Relaxed structures: Pm-3m SrTiO3(110) on Ia-3 Dy2O3(110)

4 cells of SrTiO3(110) on 1 of Dy2O3(110), with [1-1-2] along [1-1-1]; the film is strained by −4.2% and −4.2% in the plane and +2.8% along its normal. The learned potential PET-MAD placed the film on the substrate, for up to three pairs of terminations. DFT then relaxed up to 6 Å on each side of the interface, with the rest of the substrate held and the rest of the film rigid, and the same atoms of each slab alone.

The strained slab of Pm-3m SrTiO3(110) alone (84 O, 28 Sr and 28 Ti atoms), relaxed in r2SCAN+rVV10:
140
Lattice="9.1537 0 0 -3.0512 8.6302 0 0 0 33.6" pbc="T T F"
O 2.302 0.044 7.209
O -0.749 2.202 7.209
O 5.354 4.36 7.209
O 2.302 6.517 7.208
O 5.792 1.743 7.976
O 2.741 3.901 7.977
O -0.311 6.059 7.977
O 5.791 8.216 7.977
Ti 7.58 1.037 8.202
Ti 4.529 3.194 8.202
Ti 1.478 5.352 8.202
Ti -1.574 7.509 8.202
Sr 1.37 1.962 8.378
Sr 7.472 4.12 8.377
Sr 4.421 6.277 8.378
Sr 1.37 8.434 8.377
O 3.589 1.863 9.663
O 0.537 4.021 9.663
O 6.64 6.178 9.663
O 3.588 8.336 9.663
O 8.129 1.813 9.782
O 5.079 3.97 9.782
O 2.027 6.128 9.782
O -1.024 8.286 9.782
Ti 2.894 0.881 11.108
O 1.306 1.873 11.106
Ti -0.157 3.039 11.108
O 7.409 4.03 11.107
Ti 5.945 5.196 11.108
O 4.358 6.188 11.106
Ti 2.894 7.354 11.108
O 1.306 8.345 11.107
Sr 5.921 1.927 11.165
Sr 2.87 4.084 11.165
Sr -0.181 6.242 11.165
Sr 5.921 8.399 11.165
O 3.628 1.92 12.52
O 0.577 4.077 12.521
O 6.679 6.235 12.52
O 3.628 8.392 12.521
O 8.208 1.925 12.573
O 5.157 4.082 12.573
O 2.106 6.24 12.573
O -0.946 8.398 12.573
Ti 7.445 0.846 13.96
Sr 1.343 1.924 13.96
O 5.92 1.924 13.96
Ti 4.394 3.003 13.96
O 2.868 4.082 13.96
Sr 7.445 4.082 13.96
Ti 1.343 5.161 13.96
O -0.183 6.239 13.96
Sr 4.394 6.239 13.96
Ti -1.709 7.318 13.96
Sr 1.343 8.397 13.96
O 5.92 8.397 13.96
O 3.631 1.924 15.379
O 8.208 1.924 15.379
O 0.58 4.082 15.379
O 5.157 4.082 15.379
O 2.105 6.239 15.379
O 6.682 6.239 15.379
O -0.946 8.397 15.379
O 3.631 8.397 15.379
Ti 2.868 0.846 16.797
O 1.343 1.924 16.797
Sr 5.92 1.924 16.797
Ti -0.183 3.003 16.797
Sr 2.868 4.082 16.797
O 7.445 4.082 16.797
Ti 5.92 5.161 16.797
Sr -0.183 6.239 16.797
O 4.394 6.239 16.797
Ti 2.868 7.318 16.797
O 1.343 8.397 16.797
Sr 5.92 8.397 16.797
O 3.631 1.924 18.216
O 8.208 1.924 18.216
O 0.58 4.082 18.216
O 5.157 4.082 18.216
O 2.105 6.239 18.216
O 6.682 6.239 18.216
O -0.946 8.397 18.216
O 3.631 8.397 18.216
Ti 7.445 0.846 19.634
Sr 1.343 1.924 19.634
O 5.92 1.924 19.634
Ti 4.394 3.003 19.634
O 2.868 4.082 19.634
Sr 7.445 4.082 19.634
Ti 1.343 5.161 19.634
O -0.183 6.239 19.634
Sr 4.394 6.239 19.634
Ti -1.709 7.318 19.634
Sr 1.343 8.397 19.634
O 5.92 8.397 19.634
O 3.631 1.924 21.053
O 8.208 1.924 21.053
O 0.58 4.082 21.053
O 5.157 4.082 21.053
O 2.105 6.239 21.053
O 6.682 6.239 21.053
O -0.946 8.397 21.053
O 3.631 8.397 21.053
Sr 5.933 1.946 22.423
Sr 2.882 4.104 22.423
Sr -0.17 6.261 22.423
Sr 5.933 8.419 22.423
Ti 2.902 0.899 22.487
O 1.324 1.899 22.487
Ti -0.149 3.057 22.487
O 7.426 4.057 22.487
Ti 5.953 5.214 22.487
O 4.375 6.214 22.487
Ti 2.902 7.372 22.487
O 1.324 8.372 22.487
O 8.144 1.831 23.82
O 5.093 3.989 23.82
O 2.042 6.146 23.82
O -1.01 8.304 23.82
O 3.599 1.881 23.93
O 0.548 4.038 23.93
O 6.651 6.196 23.93
O 3.6 8.354 23.93
Sr 1.383 1.986 25.213
Sr 7.486 4.144 25.213
Sr 4.435 6.301 25.213
Sr 1.383 8.459 25.213
Ti 7.597 1.061 25.395
Ti 4.546 3.219 25.395
Ti 1.495 5.376 25.395
Ti -1.556 7.534 25.395
O 5.807 1.765 25.631
O 2.756 3.922 25.631
O -0.295 6.08 25.631
O 5.807 8.237 25.631
O 2.316 0.069 26.397
O -0.735 2.227 26.397
O 5.368 4.384 26.397
O 2.316 6.542 26.397

The interface (40 Dy, 144 O, 28 Sr and 28 Ti atoms), relaxed in r2SCAN+rVV10:
240
Lattice="9.1537 0 0 -3.0512 8.6302 0 0 0 51.2" pbc="T T F"
O 5.145 0.819 6.5
Dy 1.732 5.115 6.544
O 5.414 7.994 6.511
O 3.921 5.131 6.583
Dy 4.372 2.923 6.745
O -0.434 5.513 6.709
O 2.042 3.065 6.833
Dy -1.75 7.255 6.762
Dy 7.298 1.181 6.922
O 6.482 3.267 6.897
Dy 4.388 6.594 8.126
O -0.758 8.537 8.13
O 2.034 6.392 8.257
O -0.49 2.267 8.415
Dy -1.495 4.277 8.381
Dy 1.499 8.612 8.447
O 6.594 6.322 8.534
Dy 1.683 2.012 8.733
O 6.784 0.093 8.782
O 4.015 2.174 8.772
Dy -1.329 7.393 10.147
O 6.587 3.245 10.196
O 4.064 5.603 10.173
O -0.474 5.253 10.279
Dy 7.806 1.363 10.359
O 2.048 3.466 10.444
Dy 1.725 5.671 10.374
O 0.847 0.788 10.534
O 0.833 7.826 10.518
Dy 4.392 3.39 10.597
O 3.904 8.624 11.909
Dy 7.432 4.454 11.988
O -2.324 6.708 11.998
O 3.779 1.839 12.141
Dy 1.526 2.158 12.229
Dy 4.577 6.473 12.229
O -0.727 2.476 12.318
O 5.25 4.321 12.549
O 2.324 6.237 12.46
Dy 1.722 8.491 12.47
Dy 7.825 0.94 13.857
O 2.199 3.51 13.932
O -0.852 5.114 13.943
O 0.997 0.856 14.021
Dy 4.38 2.958 14.098
Dy -1.722 7.273 14.098
O 0.475 7.698 14.174
O 5.628 1.086 14.263
Dy 1.329 5.533 14.338
O 5.106 7.374 14.252
O 5.375 4.233 15.646
O 8.157 2.112 15.735
Dy 1.329 2.297 15.725
O 2.577 6.612 15.878
Dy 4.577 0 15.966
Dy -1.526 4.315 15.966
O 3.526 2.018 16.055
Dy 4.774 6.334 16.207
O -2.054 6.518 16.197
O 0.727 4.397 16.286
Dy 4.774 3.097 17.594
O 0.997 1.256 17.68
O 0.475 7.545 17.669
O 5.628 0.932 17.758
Dy 7.825 1.357 17.835
Dy 1.722 5.672 17.835
O 5.106 7.774 17.911
O 6.955 3.516 17.989
O 3.904 5.12 18
Dy -1.722 7.691 18.075
O 0.846 4.316 19.375
Dy 4.37 0.149 19.463
O 3.786 2.396 19.477
O 6.834 6.147 19.619
Dy 1.531 2.161 19.679
Dy 4.583 6.464 19.707
O 2.33 6.802 19.798
O 8.423 1.916 19.929
Dy -1.312 4.166 19.917
O 2.189 0.004 20.028
O 5.225 0.821 21.427
Dy 1.741 5.281 21.351
O 5.247 7.788 21.44
O 4.052 5.173 21.501
Dy 4.366 2.963 21.618
Dy -1.735 7.243 21.615
O 2.075 3.086 21.671
O 6.571 3.379 21.653
O -0.466 5.377 21.735
Dy 7.438 1.17 21.833
O -0.754 8.586 23.077
O -0.452 2.294 23.24
Dy 4.369 6.591 23.232
Dy 7.613 4.247 23.302
O 2.049 6.401 23.252
Dy 1.527 8.584 23.391
Dy 1.735 1.955 23.509
O 6.604 6.252 23.547
O 6.807 0.062 23.748
O 3.984 2.289 23.767
O 4.198 5.744 25.343
O 6.999 3.604 25.369
Sr -1.464 7.599 25.418
O 1.043 1.243 25.516
O 0.879 7.996 25.47
Sr 7.769 1.314 25.613
Sr 1.828 5.808 25.893
O 0.413 3.779 26.018
Sr 4.752 3.521 26.166
O 3.265 7.878 26.629
O 3.339 1.633 26.834
Ti 1.633 2.414 26.817
Ti -1.279 4.508 26.765
O 6.494 5.797 26.768
Ti 4.767 6.734 26.822
Ti 4.704 0.265 26.874
O 5.866 1.627 27.596
O 5.706 8.201 27.609
O 2.493 3.943 27.713
O -0.185 5.819 27.722
O 7.397 3.633 28.224
O 0.982 1.722 28.304
O 4.181 5.907 28.27
O 1.152 8.083 28.356
O 4.762 3.479 29.246
Ti 0.158 0.244 29.291
Ti 6.296 2.374 29.306
Ti 3.212 4.572 29.345
Ti 0.183 6.714 29.335
O -1.352 7.804 29.363
Sr 6.304 5.607 29.537
Sr 3.177 1.327 29.581
O 7.78 1.284 29.565
O 1.746 5.704 29.612
Sr 3.24 7.792 29.603
Sr 0.192 3.525 29.67
O 5.457 1.338 30.716
O 2.497 3.454 30.75
O 5.533 7.748 30.724
O -0.617 5.647 30.757
O 0.935 1.295 30.898
O 7 3.481 30.864
O 4.028 5.58 30.898
O 0.886 7.797 30.93
Ti 4.764 0.26 32.241
O 3.238 1.339 32.241
Sr 7.815 1.339 32.241
Ti 1.712 2.418 32.241
O 0.187 3.497 32.241
Sr 4.764 3.497 32.241
Ti -1.339 4.575 32.241
Sr 1.712 5.654 32.241
O 6.289 5.654 32.241
Ti 4.764 6.733 32.241
Sr -1.339 7.812 32.241
O 3.238 7.812 32.241
O 0.95 1.339 33.66
O 5.527 1.339 33.66
O 2.475 3.497 33.66
O 7.052 3.497 33.66
O -0.576 5.654 33.66
O 4.001 5.654 33.66
O 0.95 7.812 33.66
O 5.527 7.812 33.66
Ti 0.187 0.26 35.078
Sr 3.238 1.339 35.078
O 7.815 1.339 35.078
Ti 6.289 2.418 35.078
Sr 0.187 3.497 35.078
O 4.764 3.497 35.078
Ti 3.238 4.575 35.078
O 1.712 5.654 35.078
Sr 6.289 5.654 35.078
Ti 0.187 6.733 35.078
O -1.339 7.812 35.078
Sr 3.238 7.812 35.078
O 0.95 1.339 36.497
O 5.527 1.339 36.497
O 2.475 3.497 36.497
O 7.052 3.497 36.497
O -0.576 5.654 36.497
O 4.001 5.654 36.497
O 0.95 7.812 36.497
O 5.527 7.812 36.497
Ti 4.764 0.26 37.916
O 3.238 1.339 37.916
Sr 7.815 1.339 37.916
Ti 1.712 2.418 37.916
O 0.187 3.497 37.916
Sr 4.764 3.497 37.916
Ti -1.339 4.575 37.916
Sr 1.712 5.654 37.916
O 6.289 5.654 37.916
Ti 4.764 6.733 37.916
Sr -1.339 7.812 37.916
O 3.238 7.812 37.916
O 0.95 1.339 39.334
O 5.527 1.339 39.334
O 2.475 3.497 39.334
O 7.052 3.497 39.334
O -0.576 5.654 39.334
O 4.001 5.654 39.334
O 0.95 7.812 39.334
O 5.527 7.812 39.334
Sr 3.222 1.319 40.704
Sr 0.17 3.477 40.704
Sr 6.273 5.634 40.704
Sr 3.222 7.792 40.704
Ti 0.147 0.21 40.768
O 7.832 1.365 40.768
Ti 6.25 2.368 40.768
O 4.781 3.522 40.768
Ti 3.199 4.526 40.768
O 1.73 5.68 40.768
Ti 0.147 6.683 40.768
O -1.321 7.838 40.768
O 1.016 1.43 42.102
O 7.118 3.588 42.102
O 4.067 5.745 42.102
O 1.016 7.903 42.102
O 5.557 1.383 42.211
O 2.506 3.541 42.211
O -0.545 5.698 42.211
O 5.557 7.856 42.211
Sr 7.77 1.28 43.494
Sr 4.719 3.438 43.494
Sr 1.668 5.595 43.494
Sr -1.383 7.753 43.494
Ti 4.611 0.045 43.677
Ti 1.56 2.202 43.677
Ti -1.491 4.36 43.677
Ti 4.611 6.518 43.677
O 3.351 1.498 43.912
O 0.3 3.656 43.912
O 6.402 5.813 43.912
O 3.351 7.971 43.912
O 0.735 1.039 44.678
O 6.837 3.197 44.678
O 3.786 5.354 44.678
O 0.735 7.512 44.678
